Relaxed crystal structures

Mn4RuSiB2 (I4/mcm), relaxed in r2SCAN:
{"group": "I4/mcm", "cell": {"a": 5.694, "c": 10.665}, "sites": [["Ru", "4c", 0, 0, 0], ["Mn", "16l", 0.1645, 0.6645, 0.1421], ["Si", "4a", 0, 0, 0.25], ["B", "8h", 0.3825, 0.8825, 0]]}

Ca4MnSi3 (I4/mcm), relaxed in r2SCAN:
{"group": "I4/mcm", "cell": {"a": 7.109, "c": 15.482}, "sites": [["Mn", "4c", 0, 0, 0], ["Ca", "16l", 0.1796, 0.6796, 0.1411], ["Si", "4a", 0, 0, 0.25], ["Si", "8h", 0.3791, 0.8791, 0]]}

Ta4MnSi3 (I4/mcm), relaxed in r2SCAN:
{"group": "I4/mcm", "cell": {"a": 6.326, "c": 12.076}, "sites": [["Mn", "4c", 0, 0, 0], ["Ta", "16l", 0.1674, 0.6674, 0.1509], ["Si", "4a", 0, 0, 0.25], ["Si", "8h", 0.3671, 0.8671, 0]]}

Ta4FeSi3 (I4/mcm), relaxed in r2SCAN:
{"group": "I4/mcm", "cell": {"a": 6.267, "c": 12.207}, "sites": [["Fe", "4c", 0, 0, 0], ["Ta", "16l", 0.1677, 0.6677, 0.1515], ["Si", "4a", 0, 0, 0.25], ["Si", "8h", 0.3659, 0.8659, 0]]}

Ta4MnSi2P (I4/mcm), relaxed in r2SCAN:
{"group": "I4/mcm", "cell": {"a": 6.156, "c": 12.501}, "sites": [["Mn", "4c", 0, 0, 0], ["Ta", "16l", 0.1688, 0.6688, 0.1528], ["P", "4a", 0, 0, 0.25], ["Si", "8h", 0.3648, 0.8648, 0]]}

Ta4FeSiB2 (I4/mcm), relaxed in r2SCAN:
{"group": "I4/mcm", "cell": {"a": 6.045, "c": 11.468}, "sites": [["Fe", "4c", 0, 0, 0], ["Ta", "16l", 0.1726, 0.6726, 0.1364], ["Si", "4a", 0, 0, 0.25], ["B", "8h", 0.3867, 0.8867, 0]]}
